Relaxed structures: Pm-3m BaSnO3(110) on P2/c ZnWO4(110)

3 cells of BaSnO3(110) on 2 of ZnWO4(110), with [1-11] along [1-10]; the film is strained by +3.0% and −2.8% in the plane and +0.1% along its normal. The learned potential PET-MAD placed the film on the substrate, for up to three pairs of terminations. DFT then relaxed up to 6 Å on each side of the interface, with the rest of the substrate held and the rest of the film rigid, and the same atoms of each slab alone.

The interface (21 Ba, 143 O, 21 Sn, 20 W and 20 Zn atoms), relaxed in r2SCAN+rVV10:
225
Lattice="-0.0391 7.3543 0 -9.8166 0 0 0 0 53.76" pbc="T T F"
O -6.193 1.726 7.254
O -1.285 1.726 7.254
O -5.586 4.654 7.486
O -0.678 4.654 7.486
W -6.214 3.131 8.257
W -1.306 3.131 8.257
Zn -5.754 6.286 8.353
Zn -0.846 6.286 8.353
O -7.893 3.531 8.653
O -2.985 3.531 8.653
O -9.196 0.104 8.766
O -4.288 0.104 8.766
O -5.377 2.743 9.826
O -0.469 2.743 9.826
O -6.985 6.388 9.867
O -2.077 6.388 9.867
W -8.498 0.027 10.393
W -3.589 0.027 10.393
Zn -8.591 3.642 10.471
Zn -3.683 3.642 10.471
O -9.487 5.458 10.622
O -4.578 5.458 10.622
O -7.76 1.621 10.654
O -2.852 1.621 10.654
O -5.144 0.314 11.463
O -0.236 0.314 11.463
O -6.857 4.178 11.522
O -1.949 4.178 11.522
Zn -6.064 2.11 11.693
Zn -1.155 2.11 11.693
W -6.091 5.77 11.75
W -1.183 5.77 11.75
O -7.644 6.737 12.223
O -2.736 6.737 12.223
O -9.28 3.071 12.401
O -4.372 3.071 12.401
O -5.335 5.665 13.364
O -0.427 5.665 13.364
O -6.979 1.991 13.516
O -2.071 1.991 13.516
W -8.531 2.974 14.022
W -3.623 2.974 14.022
Zn -8.55 6.631 14.039
Zn -3.642 6.631 14.039
O -7.79 4.592 14.243
O -2.881 4.592 14.243
O -9.433 1.063 14.276
O -4.525 1.063 14.276
O -5.175 3.277 15.085
O -0.266 3.277 15.085
O -6.857 7.103 15.118
O -1.949 7.103 15.118
W -6.077 1.366 15.339
W -1.168 1.366 15.339
Zn -6.096 5.064 15.322
Zn -1.188 5.064 15.322
O -7.629 2.349 15.845
O -2.72 2.349 15.845
O -9.311 6.029 15.997
O -4.403 6.029 15.997
O -5.335 1.265 16.969
O -0.427 1.265 16.969
O -7.018 4.945 17.121
O -2.11 4.945 17.121
Zn -8.55 2.23 17.644
Zn -3.642 2.23 17.644
W -8.57 5.928 17.627
W -3.662 5.928 17.627
O -7.79 0.191 17.849
O -2.881 0.191 17.849
O -9.472 4.017 17.881
O -4.564 4.017 17.881
O -6.857 2.702 18.723
O -1.949 2.702 18.723
O -5.214 6.23 18.69
O -0.305 6.23 18.69
Zn -6.096 0.663 18.928
Zn -1.188 0.663 18.928
W -6.116 4.32 18.945
W -1.208 4.32 18.945
O -7.668 5.303 19.45
O -2.759 5.303 19.45
O -9.311 1.629 19.603
O -4.403 1.629 19.603
O -5.372 4.215 20.568
O -0.462 4.215 20.568
O -7.02 0.547 20.728
O -2.112 0.526 20.711
W -8.561 1.484 21.216
W -3.659 1.468 21.214
Zn -8.575 5.155 21.258
Zn -3.677 5.171 21.258
O -7.839 3.114 21.501
O -2.921 3.09 21.522
O -9.475 6.948 21.477
O -4.577 6.964 21.5
O -5.22 1.798 22.289
O -0.294 1.789 22.312
O -2 5.641 22.32
O -6.921 5.686 22.327
Zn -6.155 3.62 22.496
Zn -1.274 3.596 22.527
W -1.192 7.224 22.582
W -6.11 7.26 22.634
O -7.617 0.876 23.122
O -2.686 0.865 23.079
O -9.461 4.487 23.243
O -4.501 4.569 23.176
O -0.443 7.044 24.163
O -5.326 7.066 24.203
O -6.987 3.889 24.385
O -2.07 3.885 24.581
W -3.839 3.908 24.713
Zn -8.517 0.435 24.849
Zn -3.509 0.504 24.791
O -4.345 2.257 24.843
W -8.7 3.903 24.755
O -9.239 2.26 25.128
O -9.224 4.784 26.25
O -4.354 4.772 26.223
O -7.746 7.209 26.39
O -2.858 7.308 26.414
O -6.274 2.328 26.718
Ba -5.356 0.001 27.526
O -3.454 2.509 27.75
Sn -5.311 3.566 27.845
Ba -2.003 4.926 27.765
Sn -8.509 6.084 27.834
Sn -2.051 1.071 27.892
Ba -8.45 2.28 27.904
O -0.399 7.297 27.871
O -6.856 4.926 28.002
O -1.134 2.393 29.176
O -9.415 4.835 29.196
O -4.359 4.812 29.184
O -7.768 7.345 29.291
O -2.855 7.266 29.321
O -5.975 2.4 29.441
O -8.531 2.39 30.738
Ba -3.622 2.373 30.742
Sn -0.356 3.599 30.713
Ba -6.894 4.824 30.733
O -1.992 4.82 30.72
Sn -3.664 6.029 30.723
Sn -6.864 1.133 30.753
O -5.302 7.218 30.762
Ba -0.369 7.267 30.758
O -6.075 2.362 32.189
O -1.167 2.362 32.189
O -9.361 4.814 32.189
O -4.452 4.814 32.189
O -7.738 7.265 32.189
O -2.829 7.265 32.189
Sn -1.979 1.136 33.648
Ba -8.53 2.362 33.648
O -3.621 2.362 33.648
Sn -5.264 3.588 33.648
O -6.906 4.814 33.648
Ba -1.998 4.814 33.648
Sn -8.549 6.039 33.648
Ba -5.283 7.265 33.648
O -0.375 7.265 33.648
O -6.075 2.362 35.108
O -1.167 2.362 35.108
O -9.361 4.814 35.108
O -4.452 4.814 35.108
O -7.738 7.265 35.108
O -2.829 7.265 35.108
Sn -6.887 1.136 36.567
O -8.53 2.362 36.567
Ba -3.621 2.362 36.567
Sn -0.355 3.588 36.567
Ba -6.906 4.814 36.567
O -1.998 4.814 36.567
Sn -3.641 6.039 36.567
O -5.283 7.265 36.567
Ba -0.375 7.265 36.567
O -6.075 2.362 38.026
O -1.167 2.362 38.026
O -9.361 4.814 38.026
O -4.452 4.814 38.026
O -7.738 7.265 38.026
O -2.829 7.265 38.026
Sn -1.979 1.136 39.486
Ba -8.53 2.362 39.486
O -3.621 2.362 39.486
Sn -5.264 3.588 39.486
O -6.906 4.814 39.486
Ba -1.998 4.814 39.486
Sn -8.549 6.039 39.486
Ba -5.283 7.265 39.486
O -0.375 7.265 39.486
O -6.075 2.362 40.945
O -1.167 2.362 40.945
O -9.361 4.814 40.945
O -4.452 4.814 40.945
O -7.738 7.265 40.945
O -2.829 7.265 40.945
Sn -6.888 1.143 42.412
O -8.541 2.352 42.417
Ba -3.599 2.382 42.37
Sn -0.357 3.594 42.412
Ba -6.884 4.834 42.37
O -2.009 4.804 42.417
Sn -3.642 6.046 42.412
O -5.295 7.255 42.417
Ba -0.353 7.285 42.37
O -2.721 0.011 43.696
O -6.006 2.462 43.696
O -9.291 4.914 43.696
O -7.633 0.016 44.021
O -1.101 2.467 44.021
O -4.387 4.918 44.021
Sn -2.021 1.09 45.251
Sn -5.307 3.541 45.251
Sn -8.592 5.993 45.251
O -0.158 0.172 45.369
O -3.443 2.623 45.369
O -6.729 5.075 45.369
Ba -5.219 0.077 45.49
Ba -8.505 2.529 45.49
Ba -1.973 4.98 45.49
O -6.166 2.315 46.5
O -9.451 4.766 46.5
O -2.92 7.218 46.5

The strained slab of Pm-3m BaSnO3(110) alone (21 Ba, 63 O and 21 Sn atoms), relaxed in r2SCAN+rVV10:
105
Lattice="-0.0391 7.3543 0 -9.8166 0 0 0 0 33.6" pbc="T T F"
O -6.163 2.318 6.869
O -9.449 4.77 6.869
O -2.917 7.221 6.869
Ba -5.224 0.06 7.859
Ba -8.509 2.513 7.857
Ba -1.978 4.964 7.86
O -0.172 0.148 8.017
O -3.458 2.6 8.017
O -6.743 5.051 8.016
Sn -2.023 1.081 8.12
Sn -5.308 3.533 8.12
Sn -8.594 5.984 8.119
O -1.104 2.45 9.355
O -4.389 4.903 9.355
O -7.674 7.353 9.356
O -2.724 0.003 9.673
O -6.01 2.455 9.674
O -9.296 4.906 9.673
Sn -6.889 1.137 10.95
O -8.541 2.35 10.96
Ba -3.601 2.381 10.991
Sn -0.357 3.589 10.95
Ba -6.886 4.832 10.991
O -2.01 4.801 10.959
Sn -3.643 6.04 10.95
O -5.294 7.253 10.959
Ba -0.355 7.284 10.991
O -6.074 2.361 12.421
O -1.166 2.361 12.421
O -9.359 4.812 12.421
O -4.451 4.812 12.421
O -7.736 7.264 12.421
O -2.828 7.264 12.421
Sn -1.977 1.135 13.88
Ba -8.528 2.361 13.88
O -3.62 2.361 13.88
Sn -5.263 3.587 13.88
O -6.905 4.812 13.88
Ba -1.997 4.812 13.88
Sn -8.548 6.038 13.88
Ba -5.282 7.264 13.88
O -0.374 7.264 13.88
O -6.074 2.361 15.34
O -1.166 2.361 15.34
O -9.359 4.812 15.34
O -4.451 4.812 15.34
O -7.736 7.264 15.34
O -2.828 7.264 15.34
Sn -6.886 1.135 16.799
O -8.528 2.361 16.799
Ba -3.62 2.361 16.799
Sn -0.354 3.587 16.799
Ba -6.905 4.812 16.799
O -1.997 4.812 16.799
Sn -3.64 6.038 16.799
O -5.282 7.264 16.799
Ba -0.374 7.264 16.799
O -6.074 2.361 18.258
O -1.166 2.361 18.258
O -9.359 4.812 18.258
O -4.451 4.812 18.258
O -7.736 7.264 18.258
O -2.828 7.264 18.258
Sn -1.977 1.135 19.718
Ba -8.528 2.361 19.718
O -3.62 2.361 19.718
Sn -5.263 3.587 19.718
O -6.905 4.812 19.718
Ba -1.997 4.812 19.718
Sn -8.548 6.038 19.718
Ba -5.282 7.264 19.718
O -0.374 7.264 19.718
O -6.074 2.361 21.177
O -1.166 2.361 21.177
O -9.359 4.812 21.177
O -4.451 4.812 21.177
O -7.736 7.264 21.177
O -2.828 7.264 21.177
Sn -6.887 1.141 22.644
O -8.539 2.351 22.649
Ba -3.598 2.381 22.602
Sn -0.355 3.593 22.644
Ba -6.883 4.832 22.602
O -2.008 4.803 22.649
Sn -3.641 6.044 22.644
O -5.293 7.254 22.649
Ba -0.352 7.284 22.602
O -2.72 0.01 23.928
O -6.005 2.461 23.928
O -9.29 4.913 23.928
O -7.632 0.014 24.253
O -1.1 2.466 24.253
O -4.386 4.917 24.253
Sn -2.02 1.089 25.483
Sn -5.306 3.54 25.483
Sn -8.591 5.992 25.483
O -0.157 0.17 25.601
O -3.442 2.622 25.601
O -6.727 5.073 25.601
Ba -5.218 0.076 25.722
Ba -8.503 2.527 25.722
Ba -1.972 4.979 25.722
O -6.165 2.314 26.732
O -9.45 4.765 26.732
O -2.919 7.216 26.732

The interface (21 Ba, 143 O, 21 Sn, 20 W and 20 Zn atoms), relaxed in r2SCAN+rVV10:
225
Lattice="-0.0391 7.3543 0 -9.8166 0 0 0 0 53.76" pbc="T T F"
O -9.085 0.321 7.144
O -4.176 0.321 7.144
O -6.92 6.488 8.374
O -2.012 6.488 8.374
W -8.402 0.09 8.675
W -3.494 0.09 8.675
O -7.724 1.824 9.026
O -2.816 1.824 9.026
O -9.292 5.501 9.061
O -4.384 5.501 9.061
Zn -8.389 3.778 9.254
Zn -3.481 3.778 9.254
O -5.066 0.366 9.858
O -0.158 0.366 9.858
O -6.588 4.178 9.863
O -1.679 4.178 9.863
W -5.995 5.893 10.146
W -1.087 5.893 10.146
Zn -6.116 2.008 10.232
Zn -1.208 2.008 10.232
O -7.509 6.775 10.764
O -2.6 6.775 10.764
O -9.284 3.026 10.881
O -4.375 3.026 10.881
O -5.266 5.697 11.79
O -0.357 5.697 11.79
O -6.985 1.99 12.007
O -2.077 1.99 12.007
W -8.535 2.971 12.524
W -3.626 2.971 12.524
Zn -8.522 6.643 12.465
Zn -3.614 6.643 12.465
O -7.772 4.571 12.713
O -2.864 4.571 12.713
O -9.439 1.061 12.766
O -4.531 1.061 12.766
O -5.175 3.277 13.564
O -0.266 3.277 13.564
O -6.857 7.103 13.597
O -1.949 7.103 13.597
W -6.077 1.366 13.818
W -1.168 1.366 13.818
Zn -6.096 5.064 13.801
Zn -1.188 5.064 13.801
O -7.629 2.349 14.324
O -2.72 2.349 14.324
O -9.311 6.029 14.476
O -4.403 6.029 14.476
O -5.335 1.265 15.448
O -0.427 1.265 15.448
O -7.018 4.945 15.6
O -2.11 4.945 15.6
Zn -8.55 2.23 16.123
Zn -3.642 2.23 16.123
W -8.57 5.928 16.106
W -3.662 5.928 16.106
O -7.79 0.191 16.327
O -2.881 0.191 16.327
O -9.472 4.017 16.36
O -4.564 4.017 16.36
O -6.857 2.702 17.202
O -1.949 2.702 17.202
O -5.214 6.23 17.169
O -0.305 6.23 17.169
Zn -6.096 0.663 17.407
Zn -1.188 0.663 17.407
W -6.116 4.32 17.424
W -1.208 4.32 17.424
O -7.668 5.303 17.929
O -2.759 5.303 17.929
O -9.311 1.629 18.082
O -4.403 1.629 18.082
O -5.375 4.219 19.053
O -0.466 4.219 19.053
O -7.018 0.544 19.206
O -2.11 0.544 19.206
W -8.57 1.528 19.711
W -3.662 1.528 19.711
Zn -8.589 5.184 19.728
Zn -3.681 5.184 19.728
O -7.829 3.145 19.933
O -2.92 3.145 19.933
O -9.511 6.971 19.965
O -4.603 6.971 19.965
O -5.201 1.826 20.793
O -0.296 1.834 20.782
O -2.008 5.647 20.831
O -6.911 5.668 20.82
Zn -6.154 3.598 21.009
Zn -1.242 3.612 21.037
W -6.143 7.264 21.044
W -1.24 7.256 21.04
O -7.653 0.906 21.511
O -2.755 0.903 21.512
O -9.366 4.55 21.735
O -4.498 4.587 21.75
O -5.442 7.175 22.698
O -0.517 7.192 22.654
O -7.071 3.508 22.776
O -2.211 3.514 22.817
Zn -3.679 0.739 23.233
Zn -8.616 0.765 23.215
W -8.619 4.419 23.358
W -3.763 4.42 23.363
O -9.524 2.497 23.631
O -4.599 2.546 23.637
O -8.002 6.097 23.627
O -3.108 6.085 23.661
O -6.989 1.242 24.307
O -2.178 1.294 24.372
O -0.386 4.675 24.408
O -5.285 4.745 24.55
W -6.197 2.793 24.695
W -1.284 2.785 24.683
Zn -6.427 6.491 24.788
O -7.639 3.807 25.109
Zn -1.678 5.913 25.108
O -2.705 3.901 25.226
O -5.514 2.411 26.335
O -0.651 2.405 26.323
O -6.958 7.044 26.504
O -2.137 6.931 26.565
O -8.922 5.014 26.911
Ba -6.512 4.758 27.846
Ba -9.543 7.239 27.798
Sn -6.318 0.987 27.905
Ba -3.047 2.193 27.889
O -7.957 2.228 27.95
Sn -9.606 3.573 27.989
O -4.611 7.23 27.991
O -1.659 4.486 28.141
Sn -3.008 5.983 28.079
O -5.474 2.241 29.316
O -0.604 2.192 29.288
O -4.07 4.731 29.263
O -7.149 7.107 29.37
O -2.22 7.169 29.467
O -8.828 4.609 29.598
Ba -7.949 2.268 30.83
O -3.035 2.307 30.796
Sn -4.705 3.497 30.819
Sn -1.378 1.062 30.853
O -6.332 4.704 30.882
Ba -1.409 4.72 30.902
Sn -7.977 5.947 30.862
O -9.595 7.204 30.866
Ba -4.73 7.181 30.866
O -5.497 2.278 32.306
O -0.589 2.278 32.306
O -8.782 4.73 32.306
O -3.874 4.73 32.306
O -7.16 7.181 32.306
O -2.251 7.181 32.306
Sn -6.309 1.053 33.765
O -7.951 2.278 33.765
Ba -3.043 2.278 33.765
Sn -9.594 3.504 33.765
Ba -6.328 4.73 33.765
O -1.42 4.73 33.765
Sn -3.063 5.955 33.765
Ba -9.614 7.181 33.765
O -4.705 7.181 33.765
O -5.497 2.278 35.225
O -0.589 2.278 35.225
O -8.782 4.73 35.225
O -3.874 4.73 35.225
O -7.16 7.181 35.225
O -2.251 7.181 35.225
Sn -1.401 1.053 36.684
Ba -7.951 2.278 36.684
O -3.043 2.278 36.684
Sn -4.686 3.504 36.684
O -6.328 4.73 36.684
Ba -1.42 4.73 36.684
Sn -7.971 5.955 36.684
O -9.614 7.181 36.684
Ba -4.705 7.181 36.684
O -5.497 2.278 38.143
O -0.589 2.278 38.143
O -8.782 4.73 38.143
O -3.874 4.73 38.143
O -7.16 7.181 38.143
O -2.251 7.181 38.143
Sn -6.309 1.053 39.603
O -7.951 2.278 39.603
Ba -3.043 2.278 39.603
Sn -9.594 3.504 39.603
Ba -6.328 4.73 39.603
O -1.42 4.73 39.603
Sn -3.063 5.955 39.603
Ba -9.614 7.181 39.603
O -4.705 7.181 39.603
O -5.497 2.278 41.062
O -0.589 2.278 41.062
O -8.782 4.73 41.062
O -3.874 4.73 41.062
O -7.16 7.181 41.062
O -2.251 7.181 41.062
Sn -1.399 1.046 42.529
Ba -7.974 2.258 42.487
O -3.032 2.288 42.534
Sn -4.685 3.498 42.529
O -6.317 4.739 42.534
Ba -1.442 4.71 42.487
Sn -7.97 5.949 42.529
O -9.602 7.191 42.534
Ba -4.728 7.161 42.487
O -5.567 2.178 43.813
O -8.852 4.629 43.813
O -2.321 7.081 43.813
O -0.655 2.173 44.138
O -3.94 4.625 44.138
O -7.225 7.076 44.138
Sn -6.266 1.099 45.368
Sn -9.551 3.55 45.368
Sn -3.02 6.002 45.368
O -8.129 2.017 45.486
O -1.598 4.469 45.486
O -4.883 6.92 45.486
Ba -3.068 2.112 45.607
Ba -6.354 4.563 45.607
Ba -9.639 7.014 45.607
O -5.407 2.325 46.617
O -8.692 4.777 46.617
O -2.16 7.228 46.617
